Relaxed structures from a DFT study of interstitial Cu at the Lomer edge dislocation in Si (Fd-3m)

They can include metastable forms and reference structures, such as a clean host or a free molecule. Learned potentials proposed many of the starting structures, and made any amorphous part.

The defect in the dipole's cell (CuSi560, charge -1), relaxed in r2SCAN:
561
Lattice="19.118 -19.3038 -1.9265 19.1181 19.3038 1.9234 0 0 15.3992" pbc="T T T"
Si 19.198 -17.245 0
Si 21.215 -15.863 -0.001
Si 17.389 -15.838 -0.001
Si 15.899 -11.672 -0.001
Si 19.632 -11.733 -0.001
Si 23.471 -11.728 -0.002
Si 12.126 -11.557 0.001
Si 25.451 -10.364 -0.002
Si 10.194 -10.291 0.001
Si 14.05 -10.291 0
Si 17.788 -10.31 0
Si 21.555 -10.338 -0.001
Si 8.274 -6.47 0.001
Si 12.117 -6.469 0
Si 15.83 -6.305 0
Si 19.539 -6.184 0
Si 23.412 -6.148 0.004
Si 31.297 -6.065 -0.022
Si 27.362 -6.034 -0.005
Si 10.195 -5.236 0
Si 6.491 -5.021 0
Si 13.9 -5.02 0
Si 17.582 -4.81 0
Si 21.403 -4.793 0.004
Si 25.304 -4.715 0.015
Si 33.339 -4.74 -0.002
Si 29.352 -4.618 -0.018
Si 9.003 -1.242 0
Si 11.385 -1.243 0
Si 5.41 -0.763 0.001
Si 14.978 -0.761 0
Si 1.539 -0.706 0.001
Si 18.852 -0.702 0.001
Si 22.731 -0.658 0.007
Si 35.903 -0.663 -0.001
Si 26.674 -0.544 0.02
Si 31.966 -0.545 0
Si 18.845 -18.589 1.924
Si 17.58 -14.481 1.924
Si 21.396 -14.492 1.924
Si 19.532 -13.101 1.924
Si 23.396 -13.131 1.923
Si 15.83 -12.984 1.924
Si 10.196 -9.01 1.925
Si 14.052 -9.006 1.925
Si 17.789 -8.975 1.925
Si 21.558 -8.945 1.924
Si 25.454 -8.928 1.923
Si 29.316 -8.926 1.922
Si 8.263 -7.746 1.925
Si 12.127 -7.744 1.925
Si 15.896 -7.618 1.925
Si 19.633 -7.552 1.925
Si 23.476 -7.557 1.925
Si 27.381 -7.48 1.921
Si 10.193 -3.99 1.925
Si 6.582 -3.72 1.925
Si 13.805 -3.718 1.924
Si 17.391 -3.453 1.924
Si 21.226 -3.417 1.927
Si 25.182 -3.304 1.947
Si 33.46 -3.336 1.922
Si 29.334 -3.15 1.888
Si 8.504 -2.476 1.924
Si 11.882 -2.476 1.925
Si 4.985 -2.096 1.926
Si 15.401 -2.094 1.925
Si 19.198 -2.044 1.927
Si 23.059 -1.992 1.947
Si 35.567 -2.018 1.925
Si 27.137 -1.931 1.904
Si 31.558 -1.899 1.92
Si 7.937 1.897 1.925
Si 12.444 1.897 1.925
Si 3.937 2.025 1.926
Si 16.442 2.027 1.924
Si 20.295 2.065 1.925
Si 24.038 2.137 1.929
Si 34.52 2.103 1.925
Si 27.619 2.437 1.931
Si 31.022 2.511 1.904
Si 10.191 3.112 1.925
Si 6.042 3.345 1.925
Si 14.338 3.345 1.925
Si 18.283 3.441 1.924
Si 22.084 3.498 1.909
Si 25.697 3.699 1.929
Si 32.942 3.745 1.912
Si 29.292 3.979 1.926
Si 8.258 7.486 1.925
Si 12.131 7.484 1.924
Si 16.038 7.569 1.924
Si 19.874 7.572 1.923
Si 23.615 7.621 1.925
Si 27.381 7.747 1.925
Si 10.196 8.928 1.924
Si 14.061 8.932 1.923
Si 17.952 8.963 1.924
Si 21.726 8.985 1.924
Si 25.457 9.01 1.924
Si 23.681 12.996 1.924
Si 16.113 13.14 1.924
Si 19.977 13.111 1.925
Si 18.114 14.5 1.925
Si 21.929 14.49 1.924
Si 19.198 -17.245 3.849
Si 21.215 -15.863 3.849
Si 17.388 -15.839 3.848
Si 15.899 -11.672 3.85
Si 19.632 -11.733 3.849
Si 23.472 -11.728 3.848
Si 12.126 -11.557 3.848
Si 25.451 -10.364 3.848
Si 10.194 -10.291 3.85
Si 14.05 -10.291 3.849
Si 17.788 -10.311 3.849
Si 21.555 -10.338 3.848
Si 12.117 -6.468 3.849
Si 15.83 -6.304 3.849
Si 19.539 -6.183 3.849
Si 23.406 -6.151 3.848
Si 27.364 -6.036 3.848
Si 31.277 -6.045 3.848
Si 10.195 -5.236 3.85
Si 13.9 -5.019 3.85
Si 17.582 -4.809 3.849
Si 21.401 -4.793 3.849
Si 25.303 -4.73 3.848
Si 33.334 -4.736 3.848
Si 29.326 -4.582 3.847
Si 8.999 -1.244 3.85
Si 28.43 -1.194 3.849
Si 14.963 -0.762 3.849
Si 18.817 -0.701 3.85
Si 35.896 -0.659 3.847
Si 22.673 -0.617 3.849
Si 31.925 -0.528 3.847
Si 12.833 0.547 3.85
Si 16.764 0.673 3.85
Si 20.617 0.717 3.85
Si 34.08 0.767 3.847
Si 28.15 1.199 3.848
Si 30.539 1.326 3.849
Si 10.192 4.574 3.85
Si 6.169 4.744 3.85
Si 14.215 4.742 3.85
Si 18.108 4.812 3.85
Si 21.912 4.834 3.85
Si 25.613 5.012 3.849
Si 33.022 5.032 3.848
Si 29.309 5.23 3.848
Si 8.231 6.039 3.85
Si 12.155 6.037 3.85
Si 16.108 6.169 3.85
Si 19.967 6.209 3.85
Si 23.685 6.305 3.849
Si 27.39 6.469 3.849
Si 31.229 6.469 3.848
Si 21.725 10.321 3.849
Si 25.457 10.295 3.849
Si 14.061 10.366 3.849
Si 17.953 10.352 3.85
Si 19.88 11.743 3.849
Si 23.614 11.683 3.849
Si 12.14 11.814 3.846
Si 22.117 15.847 3.849
Si 18.291 15.872 3.85
Si 20.308 17.254 3.849
Si 8.274 -6.47 3.85
Si 6.49 -5.021 3.85
Si 11.38 -1.244 3.85
Si 5.409 -0.763 3.85
Si 1.537 -0.705 3.85
Cu 26.317 -0.437 3.856
Si 7.543 0.547 3.85
Si 3.601 0.671 3.85
Si 24.435 0.85 3.85
Si 16.037 11.738 3.85
Si 25.18 -3.303 5.749
Si 18.848 -18.59 5.774
Si 17.581 -14.481 5.773
Si 21.396 -14.492 5.774
Si 19.533 -13.101 5.774
Si 23.397 -13.131 5.773
Si 15.836 -12.978 5.78
Si 10.196 -9.01 5.774
Si 14.052 -9.006 5.774
Si 17.789 -8.975 5.774
Si 21.558 -8.945 5.773
Si 25.454 -8.928 5.773
Si 29.316 -8.926 5.774
Si 8.263 -7.745 5.775
Si 12.127 -7.744 5.774
Si 15.896 -7.618 5.774
Si 19.633 -7.552 5.773
Si 23.476 -7.557 5.772
Si 27.381 -7.48 5.775
Si 10.193 -3.99 5.775
Si 6.582 -3.72 5.775
Si 13.805 -3.718 5.775
Si 17.39 -3.453 5.774
Si 21.225 -3.417 5.771
Si 33.46 -3.335 5.773
Si 29.333 -3.146 5.804
Si 8.504 -2.476 5.775
Si 11.882 -2.476 5.775
Si 4.985 -2.096 5.775
Si 15.4 -2.094 5.773
Si 19.197 -2.044 5.772
Si 23.059 -1.992 5.751
Si 35.567 -2.017 5.771
Si 27.133 -1.928 5.795
Si 31.558 -1.899 5.775
Si 7.937 1.898 5.775
Si 12.444 1.898 5.776
Si 3.937 2.025 5.775
Si 16.441 2.027 5.776
Si 20.294 2.066 5.775
Si 24.036 2.138 5.771
Si 34.52 2.103 5.769
Si 27.619 2.437 5.766
Si 31.022 2.511 5.794
Si 10.191 3.113 5.775
Si 6.043 3.346 5.775
Si 14.338 3.345 5.776
Si 18.281 3.443 5.777
Si 22.083 3.499 5.791
Si 25.696 3.698 5.769
Si 32.942 3.746 5.784
Si 29.292 3.979 5.771
Si 8.258 7.487 5.775
Si 12.131 7.484 5.775
Si 16.037 7.57 5.775
Si 19.874 7.572 5.776
Si 23.615 7.621 5.772
Si 27.381 7.747 5.772
Si 10.196 8.929 5.775
Si 14.06 8.933 5.775
Si 17.952 8.963 5.776
Si 21.726 8.985 5.774
Si 25.457 9.01 5.774
Si 23.681 12.996 5.774
Si 16.108 13.142 5.775
Si 19.975 13.111 5.774
Si 18.111 14.5 5.774
Si 21.928 14.49 5.774
Si 19.198 -17.246 7.699
Si 21.215 -15.863 7.698
Si 17.391 -15.837 7.699
Si 15.901 -11.668 7.703
Si 19.633 -11.733 7.698
Si 23.472 -11.728 7.698
Si 12.126 -11.556 7.697
Si 25.451 -10.364 7.698
Si 10.195 -10.289 7.7
Si 14.05 -10.291 7.698
Si 17.79 -10.308 7.701
Si 21.556 -10.337 7.698
Si 8.274 -6.47 7.7
Si 12.117 -6.469 7.699
Si 15.829 -6.305 7.7
Si 19.54 -6.183 7.697
Si 23.411 -6.148 7.693
Si 31.295 -6.064 7.717
Si 27.361 -6.033 7.701
Si 10.195 -5.236 7.7
Si 6.491 -5.021 7.7
Si 13.9 -5.02 7.699
Si 17.581 -4.811 7.698
Si 21.403 -4.793 7.694
Si 25.304 -4.714 7.681
Si 33.339 -4.739 7.698
Si 29.351 -4.616 7.712
Si 9.003 -1.242 7.699
Si 11.385 -1.243 7.7
Si 5.41 -0.763 7.7
Si 14.977 -0.761 7.699
Si 1.539 -0.706 7.7
Si 18.851 -0.702 7.698
Si 22.73 -0.658 7.692
Si 35.903 -0.663 7.696
Si 26.672 -0.542 7.679
Si 31.966 -0.545 7.695
Si 7.545 0.547 7.7
Si 12.841 0.547 7.699
Si 3.603 0.671 7.7
Si 16.784 0.673 7.699
Si 20.661 0.718 7.695
Si 24.527 0.788 7.679
Si 34.097 0.772 7.697
Si 28.132 1.243 7.704
Si 30.513 1.248 7.698
Si 10.192 4.574 7.7
Si 6.17 4.744 7.7
Si 14.216 4.743 7.701
Si 18.108 4.812 7.701
Si 21.908 4.84 7.712
Si 25.615 5.014 7.689
Si 33.029 5.041 7.707
Si 29.306 5.235 7.693
Si 8.232 6.039 7.7
Si 12.155 6.037 7.7
Si 16.108 6.169 7.701
Si 19.964 6.213 7.707
Si 23.685 6.306 7.696
Si 27.389 6.475 7.699
Si 31.23 6.47 7.695
Si 21.725 10.322 7.698
Si 25.458 10.295 7.698
Si 14.061 10.366 7.7
Si 17.953 10.353 7.701
Si 16.037 11.739 7.7
Si 19.88 11.743 7.699
Si 23.614 11.683 7.698
Si 12.14 11.815 7.703
Si 22.116 15.847 7.699
Si 18.291 15.872 7.699
Si 20.307 17.254 7.698
Si 18.848 -18.589 9.624
Si 17.583 -14.48 9.624
Si 21.396 -14.492 9.623
Si 19.534 -13.1 9.624
Si 23.396 -13.132 9.623
Si 15.83 -12.986 9.624
Si 10.196 -9.009 9.625
Si 14.051 -9.007 9.624
Si 17.792 -8.971 9.624
Si 21.559 -8.944 9.622
Si 25.452 -8.93 9.625
Si 29.315 -8.926 9.624
Si 8.264 -7.745 9.625
Si 12.127 -7.743 9.625
Si 15.895 -7.619 9.624
Si 23.478 -7.555 9.619
Si 19.635 -7.549 9.623
Si 27.376 -7.48 9.622
Si 10.195 -3.99 9.625
Si 6.583 -3.719 9.625
Si 13.807 -3.718 9.624
Si 17.394 -3.454 9.623
Si 21.224 -3.426 9.622
Si 25.171 -3.334 9.618
Si 33.463 -3.34 9.622
Si 29.32 -3.122 9.615
Si 8.506 -2.475 9.624
Si 11.884 -2.476 9.625
Si 4.986 -2.096 9.625
Si 15.404 -2.095 9.623
Si 19.203 -2.047 9.623
Si 23.064 -2.01 9.619
Si 35.568 -2.017 9.622
Si 27.063 -1.887 9.613
Si 31.567 -1.894 9.621
Si 7.938 1.897 9.625
Si 12.449 1.897 9.625
Si 3.937 2.025 9.625
Si 16.452 2.024 9.624
Si 20.313 2.057 9.623
Si 24.106 2.101 9.618
Si 34.523 2.104 9.622
Si 27.626 2.479 9.623
Si 31.004 2.482 9.623
Si 10.193 3.112 9.624
Si 6.043 3.345 9.624
Si 14.344 3.344 9.625
Si 18.295 3.438 9.623
Si 22.119 3.468 9.625
Si 25.703 3.724 9.621
Si 32.927 3.728 9.623
Si 29.313 3.995 9.622
Si 8.258 7.486 9.625
Si 12.131 7.484 9.626
Si 16.038 7.57 9.626
Si 19.873 7.575 9.63
Si 23.617 7.622 9.621
Si 27.381 7.75 9.624
Si 10.196 8.928 9.625
Si 14.06 8.932 9.626
Si 17.951 8.965 9.628
Si 21.727 8.985 9.623
Si 25.457 9.013 9.624
Si 23.681 12.997 9.623
Si 16.112 13.141 9.625
Si 19.977 13.111 9.624
Si 18.114 14.5 9.624
Si 21.929 14.49 9.624
Si 19.198 -17.246 11.549
Si 21.215 -15.863 11.548
Si 17.39 -15.837 11.548
Si 15.902 -11.668 11.545
Si 19.634 -11.731 11.548
Si 23.47 -11.729 11.548
Si 25.449 -10.367 11.548
Si 10.195 -10.29 11.55
Si 14.05 -10.291 11.55
Si 17.79 -10.308 11.547
Si 21.557 -10.335 11.548
Si 12.117 -6.468 11.55
Si 15.829 -6.305 11.549
Si 19.538 -6.184 11.549
Si 23.404 -6.157 11.548
Si 27.356 -6.031 11.548
Si 31.279 -6.04 11.548
Si 10.195 -5.236 11.55
Si 6.491 -5.021 11.55
Si 13.9 -5.019 11.549
Si 17.582 -4.81 11.549
Si 21.402 -4.795 11.549
Si 25.296 -4.73 11.548
Si 33.337 -4.737 11.548
Si 29.319 -4.568 11.548
Si 9.004 -1.242 11.549
Si 11.386 -1.243 11.55
Si 14.98 -0.762 11.549
Si 18.854 -0.705 11.549
Si 22.731 -0.663 11.549
Si 35.903 -0.664 11.547
Si 26.671 -0.546 11.549
Si 31.961 -0.544 11.548
Si 7.545 0.547 11.55
Si 12.844 0.546 11.549
Si 16.788 0.671 11.549
Si 20.664 0.715 11.549
Si 24.536 0.774 11.549
Si 34.096 0.77 11.547
Si 28.124 1.247 11.548
Si 30.507 1.25 11.548
Si 10.194 4.573 11.549
Si 6.17 4.744 11.549
Si 14.219 4.741 11.55
Si 18.116 4.807 11.548
Si 21.928 4.822 11.549
Si 25.612 5.023 11.548
Si 33.02 5.029 11.548
Si 29.315 5.24 11.548
Si 8.232 6.037 11.549
Si 12.157 6.035 11.549
Si 16.115 6.164 11.548
Si 19.976 6.201 11.549
Si 23.684 6.312 11.548
Si 27.393 6.474 11.548
Si 31.234 6.476 11.548
Si 21.727 10.321 11.549
Si 25.457 10.297 11.549
Si 17.953 10.356 11.55
Si 16.037 11.739 11.55
Si 19.881 11.743 11.549
Si 23.614 11.685 11.548
Si 22.117 15.847 11.549
Si 18.291 15.871 11.549
Si 20.308 17.254 11.548
Si 12.126 -11.556 11.552
Si 8.274 -6.47 11.55
Si 5.41 -0.763 11.55
Si 1.539 -0.706 11.55
Si 3.603 0.671 11.55
Si 14.067 10.358 11.557
Si 12.147 11.803 11.559
Si 18.848 -18.59 13.474
Si 17.582 -14.48 13.473
Si 21.396 -14.492 13.473
Si 19.534 -13.101 13.473
Si 23.396 -13.132 13.473
Si 15.836 -12.978 13.469
Si 10.196 -9.01 13.475
Si 14.052 -9.006 13.474
Si 17.789 -8.974 13.474
Si 21.559 -8.944 13.474
Si 25.452 -8.93 13.471
Si 29.315 -8.927 13.471
Si 8.263 -7.745 13.475
Si 12.127 -7.744 13.474
Si 15.896 -7.618 13.474
Si 19.634 -7.552 13.474
Si 23.477 -7.556 13.476
Si 27.377 -7.48 13.473
Si 10.195 -3.99 13.475
Si 6.583 -3.719 13.475
Si 13.808 -3.718 13.474
Si 17.394 -3.454 13.474
Si 21.224 -3.426 13.475
Si 25.171 -3.334 13.478
Si 33.463 -3.34 13.474
Si 29.32 -3.123 13.48
Si 8.506 -2.475 13.474
Si 11.884 -2.476 13.475
Si 4.986 -2.096 13.475
Si 15.404 -2.095 13.474
Si 19.203 -2.047 13.475
Si 23.064 -2.01 13.479
Si 35.568 -2.017 13.473
Si 27.063 -1.888 13.484
Si 31.567 -1.894 13.474
Si 7.938 1.897 13.474
Si 12.449 1.897 13.474
Si 3.937 2.025 13.475
Si 16.452 2.024 13.474
Si 20.313 2.057 13.475
Si 24.106 2.101 13.481
Si 34.523 2.104 13.472
Si 27.626 2.479 13.472
Si 31.004 2.482 13.474
Si 10.193 3.112 13.474
Si 6.043 3.345 13.474
Si 14.345 3.343 13.474
Si 18.295 3.438 13.474
Si 22.119 3.468 13.474
Si 25.703 3.724 13.476
Si 32.927 3.728 13.472
Si 29.313 3.995 13.474
Si 8.258 7.485 13.474
Si 12.131 7.482 13.474
Si 16.044 7.562 13.473
Si 19.874 7.574 13.469
Si 23.618 7.621 13.476
Si 27.381 7.749 13.473
Si 10.195 8.927 13.474
Si 14.068 8.92 13.473
Si 17.953 8.963 13.471
Si 21.728 8.984 13.474
Si 25.458 9.013 13.473
Si 23.681 12.997 13.474
Si 16.11 13.14 13.475
Si 19.977 13.111 13.474
Si 18.112 14.5 13.474
Si 21.928 14.49 13.474
Si 7.545 0.546 15.399
Si 12.841 0.547 15.399
Si 3.603 0.671 15.4
Si 16.785 0.673 15.399
Si 20.662 0.718 15.402
Si 24.528 0.787 15.42
Si 34.097 0.772 15.397
Si 28.132 1.243 15.391
Si 30.513 1.248 15.399
Si 10.192 4.573 15.399
Si 6.169 4.744 15.399
Si 14.216 4.742 15.399
Si 18.11 4.81 15.398
Si 21.909 4.839 15.387
Si 25.615 5.014 15.408
Si 33.029 5.041 15.389
Si 29.306 5.235 15.404
Si 8.231 6.037 15.399
Si 12.155 6.035 15.399
Si 16.111 6.166 15.399
Si 19.964 6.212 15.392
Si 23.685 6.306 15.401
Si 27.389 6.474 15.397
Si 31.23 6.47 15.4
Si 21.726 10.321 15.399
Si 25.458 10.295 15.399
Si 14.068 10.356 15.391
Si 17.955 10.352 15.398
Si 16.038 11.736 15.398
Si 19.881 11.743 15.399
Si 23.614 11.683 15.398
Si 12.148 11.802 15.388
Si 22.117 15.847 15.399
Si 18.291 15.871 15.399
Si 20.308 17.254 15.399
